Relaxed surfaces of HfInAu2 (Fm-3m)

Miller indices refer to the conventional cell with roughly a = 6.7 Å. A slab's termination, or an adsorbate's site, needn't be the most stable one. Unless it was free, the lattice is the bulk crystal's, which may come from another functional.

A (111) slab (16 Au, 8 Hf and 8 In atoms), relaxed in r2SCAN:
32
Lattice="4.7633 0 0 0 8.2502 0 0 0 30.5567" pbc="T T F"
In 0 2.702 7.775
Au 2.382 1.364 8.445
Au 0 5.377 8.669
Au 2.382 6.827 8.83
Hf 2.382 4.047 9.356
Hf 0 8.223 9.359
Au 0 2.73 10.692
In 2.382 1.219 11.317
In 0 5.533 11.421
Au 2.382 4.167 12.229
Au 0 8.168 12.204
Hf 2.382 6.842 13.301
Hf 0 2.762 13.459
Au 2.382 1.399 14.179
Au 0 5.47 14.381
In 0 0.013 15.22
In 2.382 4.112 15.337
Au 2.382 6.905 16.176
Au 0 2.726 16.378
Hf 2.382 1.363 17.097
Hf 0 5.533 17.255
Au 0 8.209 18.328
Au 2.382 4.207 18.353
In 2.382 6.843 19.136
In 0 2.906 19.24
Au 2.382 1.395 19.865
Hf 0 0.078 21.201
Hf 2.382 4.153 21.198
Au 0 5.549 21.727
Au 2.382 6.999 21.887
Au 0 2.761 22.111
In 2.382 1.423 22.782

A (111) slab (8 Au, 4 Hf and 4 In atoms), relaxed in r2SCAN with the first 6 atoms held:
16
Lattice="4.7633 0 0 -2.3816 4.1251 0 0 0 29.5844" pbc="T T F"
Au 0 0 12.361
Hf 0 2.75 13.334
Au 2.382 1.375 14.306
In 0 0 15.278
Au 0 2.75 16.251
Hf 2.382 1.375 17.223
In 0 2.75 7.66
Au 2.382 1.375 8.272
Hf 0 0 9.283
Au 0 2.75 10.543
In 2.382 1.375 11.284
Au 0 0 18.384
In 0 2.75 19.073
Hf 0 0 21.1
Au 2.382 1.375 21.844
Au 0 2.75 21.828

A (110) slab (14 Au, 7 Hf and 7 In atoms), relaxed in r2SCAN:
28
Lattice="4.7633 0 0 0 6.7363 0 0 0 29.2898" pbc="T T F"
In 0 3.368 7.216
Au 2.382 1.553 7.468
Au 2.382 5.183 7.468
Hf 0 0 7.694
Hf 2.382 3.368 9.796
In 2.382 0 9.948
Au 0 1.766 9.865
Au 0 4.97 9.865
Au 2.382 1.721 12.247
Au 2.382 5.016 12.247
Hf 0 0 12.258
In 0 3.368 12.276
In 2.382 0 14.645
Au 0 1.674 14.645
Hf 2.382 3.368 14.645
Au 0 5.063 14.645
Hf 0 0 17.031
Au 2.382 1.721 17.043
In 0 3.368 17.013
Au 2.382 5.016 17.043
In 2.382 0 19.342
Au 0 1.766 19.424
Au 0 4.97 19.424
Hf 2.382 3.368 19.493
Hf 0 0 21.596
Au 2.382 1.553 21.821
Au 2.382 5.183 21.821
In 0 3.368 22.074

A (331) slab (28 Au, 14 Hf and 14 In atoms), relaxed in r2SCAN:
56
Lattice="9.5265 0 0 2.3816 10.3813 0 0 0 25.8178" pbc="T T F"
In 4.761 2.925 7.657
Au 2.424 1.4 8.217
Au 7.101 1.403 8.218
Au 4.75 8.795 8.518
Au 9.535 8.764 8.478
Au 9.53 2.749 8.717
Hf 2.373 10.326 8.665
Hf 7.148 10.279 8.656
In 2.392 7.092 8.848
In 7.133 7.092 8.834
Au 4.775 5.449 8.976
Au 9.513 5.521 9.262
Hf 2.42 3.916 9.625
Hf 7.103 3.9 9.62
Au 4.744 2.169 10.474
In 2.371 0.517 10.869
In 7.143 0.483 10.855
Hf 4.734 7.612 11.195
Hf 9.558 7.652 11.242
Au 2.395 9.245 11.182
Au 7.132 9.155 11.18
Au 2.379 6.017 11.743
In 9.488 4.398 11.843
Au 7.151 6.177 11.865
In 4.797 4.522 11.985
Au 2.287 2.92 12.331
Au 7.212 2.875 12.296
Hf 9.52 1.174 12.767
Hf 4.77 1.011 13.05
Au 4.858 9.646 13.487
Au 9.459 9.691 13.522
In 2.348 8.045 13.833
Au 9.521 6.39 13.953
In 7.184 8.169 13.974
Au 4.766 6.55 14.075
Au 4.75 3.322 14.636
Au 9.539 3.412 14.637
Hf 7.113 4.915 14.576
Hf 2.411 4.955 14.623
In 2.393 1.668 14.949
In 7.147 1.703 14.963
Au 0.019 0.016 15.344
Hf 4.725 8.651 16.193
Hf 9.568 8.667 16.198
Au 7.159 7.046 16.556
Au 2.369 7.118 16.842
In 4.753 5.474 16.97
In 9.539 5.475 16.984
Au 7.141 9.817 17.101
Hf 4.772 2.241 17.153
Hf 9.523 2.288 17.161
Au 2.395 3.772 17.3
Au 7.136 3.802 17.34
Au 2.339 0.785 17.601
Au 7.188 0.782 17.6
In 2.384 9.642 18.161

A (211) slab (16 Au, 8 Hf and 8 In atoms), relaxed in r2SCAN with the first 16 atoms held:
32
Lattice="4.7633 0 0 0 11.6675 0 0 0 24.6252" pbc="T T F"
Au 0 0.972 10.25
Hf 0 3.889 10.25
Au 0 6.806 10.25
In 0 9.723 10.25
Hf 2.382 0 11.625
Au 2.382 2.917 11.625
In 2.382 5.834 11.625
Au 2.382 8.751 11.625
In 0 1.945 13
Au 0 4.861 13
Hf 0 7.778 13
Au 0 10.695 13
Au 2.382 0.972 14.375
Hf 2.382 3.889 14.375
Au 2.382 6.806 14.375
In 2.382 9.723 14.375
In 0 5.812 7.504
Au 0 2.863 7.663
Au 0 8.643 7.696
Hf 0 11.563 7.788
Au 2.382 10.259 7.975
Au 2.382 4.645 8.521
In 2.382 1.674 8.553
Hf 2.382 7.542 8.821
Hf 0 0.237 15.804
Au 0 3.134 16.104
In 0 6.104 16.073
Au 0 9.187 16.651
Hf 2.382 7.883 16.838
Au 2.382 10.803 16.929
Au 2.382 4.915 16.963
In 2.382 1.966 17.122
